Relaxed structures: R-3m Ba3Nb2O8(01-12) on P4/nmm BaHfN2(001)

2 cells of Ba3Nb2O8(01-12) on 6 of BaHfN2(001), with [01-1-1] along [100]; the film is strained by +4.2% and +3.0% in the plane and −2.5% along its normal. The learned potential PET-MAD placed the film on the substrate, for up to three pairs of terminations. DFT then relaxed up to 6 Å on each side of the interface, with the rest of the substrate held and the rest of the film rigid, and the same atoms of each slab alone.

The interface (60 Ba, 36 Hf, 72 N, 16 Nb and 64 O atoms), relaxed in r2SCAN+rVV10:
248
Lattice="8.2456 0 0 0 12.3684 0 0 0 56" pbc="T T F"
Ba 0.004 2.057 6.543
Ba 4.127 2.057 6.543
Ba 0.004 6.18 6.543
Ba 4.127 6.18 6.543
Ba 0.004 10.303 6.543
Ba 4.127 10.303 6.543
N 2.055 4.116 6.891
N 6.177 4.116 6.891
N 2.055 8.239 6.891
N 6.177 8.239 6.891
N 2.055 12.362 6.891
N 6.177 12.362 6.891
Hf 2.061 4.12 8.855
Hf 6.183 4.12 8.855
Hf 2.061 8.243 8.855
Hf 6.183 8.243 8.855
Hf 2.061 12.366 8.855
Hf 6.183 12.366 8.855
N 2.062 2.059 9.578
N 6.185 2.059 9.578
N 0 4.122 9.576
N 4.123 4.122 9.576
N 2.062 6.182 9.578
N 6.185 6.182 9.578
N 0 8.244 9.576
N 4.123 8.244 9.576
N 2.062 10.305 9.578
N 6.185 10.305 9.578
N 0 12.367 9.576
N 4.123 12.367 9.576
Hf 0.001 2.061 10.287
Hf 4.124 2.061 10.287
Hf 0.001 6.183 10.287
Hf 4.124 6.183 10.287
Hf 0.001 10.306 10.287
Hf 4.124 10.306 10.287
N 0 2.061 12.266
N 4.123 2.061 12.266
N 0 6.184 12.266
N 4.123 6.184 12.266
N 0 10.307 12.266
N 4.123 10.307 12.266
Ba 2.061 0 12.483
Ba 6.184 0 12.483
Ba 2.061 4.123 12.483
Ba 6.184 4.123 12.483
Ba 2.061 8.246 12.483
Ba 6.184 8.246 12.483
Ba 0 2.061 15.015
Ba 4.123 2.061 15.015
Ba 0 6.184 15.015
Ba 4.123 6.184 15.015
Ba 0 10.307 15.015
Ba 4.123 10.307 15.015
N 2.061 0 15.233
N 6.184 0 15.233
N 2.061 4.123 15.233
N 6.184 4.123 15.233
N 2.061 8.246 15.233
N 6.184 8.246 15.233
Hf 2.061 0 17.212
Hf 6.184 0 17.212
Hf 2.061 4.123 17.212
Hf 6.184 4.123 17.212
Hf 2.061 8.246 17.212
Hf 6.184 8.246 17.212
N 0 0 17.927
N 4.123 0 17.927
N 2.061 2.061 17.927
N 6.184 2.061 17.927
N 0 4.123 17.927
N 4.123 4.123 17.927
N 2.061 6.184 17.927
N 6.184 6.184 17.927
N 0 8.246 17.927
N 4.123 8.246 17.927
N 2.061 10.307 17.927
N 6.184 10.307 17.927
Hf 0 2.061 18.642
Hf 4.123 2.061 18.642
Hf 0 6.184 18.642
Hf 4.123 6.184 18.642
Hf 0 10.307 18.642
Hf 4.123 10.307 18.642
N 0 2.061 20.622
N 4.123 2.061 20.622
N 0 6.184 20.622
N 4.123 6.184 20.622
N 0 10.307 20.622
N 4.123 10.307 20.622
Ba 2.061 0 20.839
Ba 6.184 0 20.839
Ba 2.061 4.123 20.839
Ba 6.184 4.123 20.839
Ba 2.061 8.246 20.839
Ba 6.184 8.246 20.839
Ba 0 2.061 23.371
Ba 4.123 2.061 23.371
Ba 0 6.184 23.371
Ba 4.123 6.184 23.371
Ba 0 10.307 23.371
Ba 4.123 10.307 23.371
N 2.061 0 23.588
N 6.184 0 23.588
N 2.061 4.123 23.588
N 6.184 4.123 23.588
N 2.061 8.246 23.588
N 6.184 8.246 23.588
Hf 2.073 4.134 25.55
Hf 6.176 4.133 25.552
Hf 2.08 8.253 25.572
Hf 6.17 8.256 25.584
Hf 2.077 12.349 25.566
Hf 6.177 12.34 25.553
N 6.182 2.051 26.146
N 0.009 12.348 26.218
N 2.063 2.059 26.287
N 0.002 4.126 26.259
N 4.122 4.133 26.268
N 2.083 6.192 26.329
N 6.173 6.193 26.252
N 0.006 8.255 26.266
N 2.087 10.301 26.348
N 6.165 10.298 26.299
N 4.132 12.34 26.264
N 4.121 8.257 26.395
Hf 4.171 2.038 26.944
Hf 8.201 2.035 26.887
Hf 8.221 6.189 26.979
Hf 8.223 10.322 27.006
Hf 4.174 6.17 27.064
Hf 4.156 10.343 27.117
N 8.193 2.014 28.845
N 4.256 2.053 28.885
Ba 2.027 3.942 28.871
N 8.236 6.192 28.938
Ba 2.029 8.221 28.957
N 0.046 10.322 28.966
N 4.156 6.068 29.066
N 4.14 10.421 29.146
Ba 1.74 0.133 29.235
Ba 6.396 4.013 29.43
Ba 6.06 0.317 29.612
Ba 6.463 8.288 29.586
O 2.067 3.297 31.312
Ba 3.462 5.578 31.511
O 2.411 8.114 31.493
Ba 3.429 10.684 31.623
O 7.36 3.003 31.831
O 0.953 0.421 32.028
O 7.577 8.459 32.082
Nb 0.798 2.31 32.188
O 5.106 0.306 32.631
Nb 1.013 8.083 32.716
O 5.085 6.529 33.225
Ba 7.331 11.102 33.334
O 4.658 3.434 33.411
O 4.974 9.704 33.435
Ba 7.048 4.786 33.677
O 1.176 6.488 33.67
O 1.378 9.521 33.82
Nb 4.984 1.673 33.933
O 1.082 2.883 33.936
Nb 5.159 8.05 34.295
O 6.552 1.632 34.917
O 3.626 1.276 35.149
Ba 2.965 4.651 35.113
O 6.675 8.005 35.344
Ba 3.073 10.951 35.359
O 3.729 7.966 35.459
O 0.14 11.236 35.8
O 0.233 4.846 35.932
Ba 0.74 1.67 36.142
O 5.474 4.801 36.205
Ba 0.926 7.795 36.189
O 5.388 11.015 36.421
Nb 7.077 4.821 37.12
Nb 7.077 11.006 37.12
O 2.485 0.118 37.769
O 2.515 3.284 37.752
O 2.485 6.302 37.769
O 2.515 9.468 37.752
Ba 4.874 1.699 37.975
Ba 4.874 7.883 37.975
O 7.245 0.146 38.198
O 7.233 3.315 38.201
O 7.245 6.33 38.198
O 7.233 9.499 38.201
Nb 2.663 4.79 38.839
Nb 2.663 10.974 38.839
O 4.304 4.798 39.697
O 4.304 10.982 39.697
Ba 0.612 1.722 39.827
Ba 0.612 7.907 39.827
O 1.289 4.767 40.074
O 1.289 10.951 40.074
O 6.077 1.718 40.442
O 6.077 7.902 40.442
Ba 6.755 4.81 40.692
Ba 6.755 10.994 40.692
O 3.057 1.758 40.83
O 3.057 7.942 40.83
Nb 4.703 1.729 41.677
Nb 4.703 7.913 41.677
O 0.142 0.192 42.309
O 0.111 3.21 42.326
O 0.142 6.376 42.309
O 0.111 9.394 42.326
Ba 2.5 4.791 42.532
Ba 2.5 10.976 42.532
O 4.86 0.223 42.758
O 4.872 3.238 42.755
O 4.86 6.407 42.758
O 4.872 9.423 42.755
Nb 0.289 1.698 43.396
Nb 0.289 7.882 43.396
O 1.935 1.749 44.215
O 1.935 7.933 44.215
Ba 6.491 4.789 44.381
Ba 6.491 10.973 44.381
O 7.182 1.617 44.671
O 7.182 7.802 44.671
O 3.656 5.079 45.037
O 3.656 11.263 45.037
Ba 4.316 1.665 45.215
Ba 4.316 7.85 45.215
O 0.732 4.733 45.368
O 0.732 10.917 45.368
Nb 2.323 4.882 46.307
Nb 2.323 11.066 46.307
O 5.851 3.487 46.65
O 5.851 9.671 46.65
Ba 0.165 1.959 47.024
Ba 0.165 8.143 47.024
O 2.642 3.24 47.15
O 2.642 9.424 47.15
O 2.427 0.282 47.303
O 2.427 6.466 47.303
O 6.026 0.329 47.574
O 6.026 6.513 47.574
Nb 6.247 4.67 48.06
Nb 6.247 10.854 48.06
O 7.961 4.169 48.416
O 7.961 10.354 48.416
Ba 4.139 1.852 48.725
Ba 4.139 8.036 48.725
O 5.105 4.125 49.386
O 5.105 10.31 49.386

The strained slab of R-3m Ba3Nb2O8(01-12) alone (24 Ba, 16 Nb and 64 O atoms), relaxed in r2SCAN+rVV10:
104
Lattice="8.2456 0 0 0 12.3684 0 0 0 32" pbc="T T F"
O 2.266 2.385 6.87
O 2.26 8.562 6.867
Ba 3.265 4.65 7.522
Ba 3.259 10.828 7.525
O 7.666 2.293 7.853
O 7.663 8.469 7.861
Nb 1.143 1.825 8.204
Nb 1.143 8.005 8.207
O 1.387 6.171 8.708
O 1.381 12.356 8.699
O 4.963 0.022 8.957
O 4.967 6.207 8.958
O 4.742 3.249 9.111
O 4.744 9.433 9.111
Ba 7.229 4.518 9.255
Ba 7.229 10.703 9.254
O 1.531 3.01 9.608
O 1.535 9.198 9.603
Nb 5.06 1.605 9.95
Nb 5.062 7.79 9.951
O 6.64 1.769 10.907
O 6.641 7.955 10.912
Ba 3.077 4.818 11.033
Ba 3.078 11.004 11.034
O 3.72 1.413 11.212
O 3.721 7.598 11.211
O 0.217 4.861 11.597
O 0.216 11.045 11.597
Ba 0.898 1.699 11.885
Ba 0.9 7.883 11.884
O 5.463 4.779 12.043
O 5.463 10.964 12.044
Nb 7.103 4.799 12.864
Nb 7.103 10.983 12.864
O 2.511 0.096 13.512
O 2.541 3.261 13.496
O 2.511 6.28 13.512
O 2.541 9.446 13.496
Ba 4.9 1.677 13.719
Ba 4.9 7.861 13.719
O 7.271 0.124 13.942
O 7.26 3.293 13.945
O 7.271 6.308 13.942
O 7.26 9.477 13.945
Nb 2.689 4.768 14.583
Nb 2.689 10.952 14.583
O 4.331 4.775 15.441
O 4.331 10.959 15.441
Ba 0.638 1.7 15.57
Ba 0.638 7.884 15.57
O 1.315 4.745 15.818
O 1.315 10.929 15.818
O 6.104 1.695 16.186
O 6.104 7.88 16.186
Ba 6.782 4.787 16.436
Ba 6.782 10.971 16.436
O 3.083 1.736 16.574
O 3.083 7.92 16.574
Nb 4.73 1.707 17.421
Nb 4.73 7.891 17.421
O 0.168 0.169 18.053
O 0.138 3.188 18.07
O 0.168 6.354 18.053
O 0.138 9.372 18.07
Ba 2.527 4.769 18.276
Ba 2.527 10.953 18.276
O 4.886 0.201 18.502
O 4.898 3.216 18.499
O 4.886 6.385 18.502
O 4.898 9.4 18.499
Nb 0.316 1.675 19.14
Nb 0.316 7.859 19.14
O 1.962 1.726 19.958
O 1.962 7.91 19.958
Ba 6.518 4.766 20.125
Ba 6.518 10.95 20.125
O 7.209 1.595 20.415
O 7.209 7.779 20.415
O 3.683 5.057 20.781
O 3.683 11.241 20.781
Ba 4.342 1.643 20.959
Ba 4.342 7.827 20.959
O 0.758 4.71 21.111
O 0.758 10.894 21.111
Nb 2.349 4.86 22.051
Nb 2.349 11.044 22.051
O 5.877 3.464 22.394
O 5.877 9.649 22.394
Ba 0.191 1.936 22.768
Ba 0.191 8.12 22.768
O 2.669 3.217 22.894
O 2.669 9.401 22.894
O 2.453 0.26 23.046
O 2.453 6.444 23.046
O 6.052 0.306 23.318
O 6.052 6.49 23.318
Nb 6.273 4.647 23.804
Nb 6.273 10.832 23.804
O 7.987 4.147 24.16
O 7.987 10.331 24.16
Ba 4.165 1.829 24.469
Ba 4.165 8.013 24.469
O 5.132 4.103 25.13
O 5.132 10.287 25.13
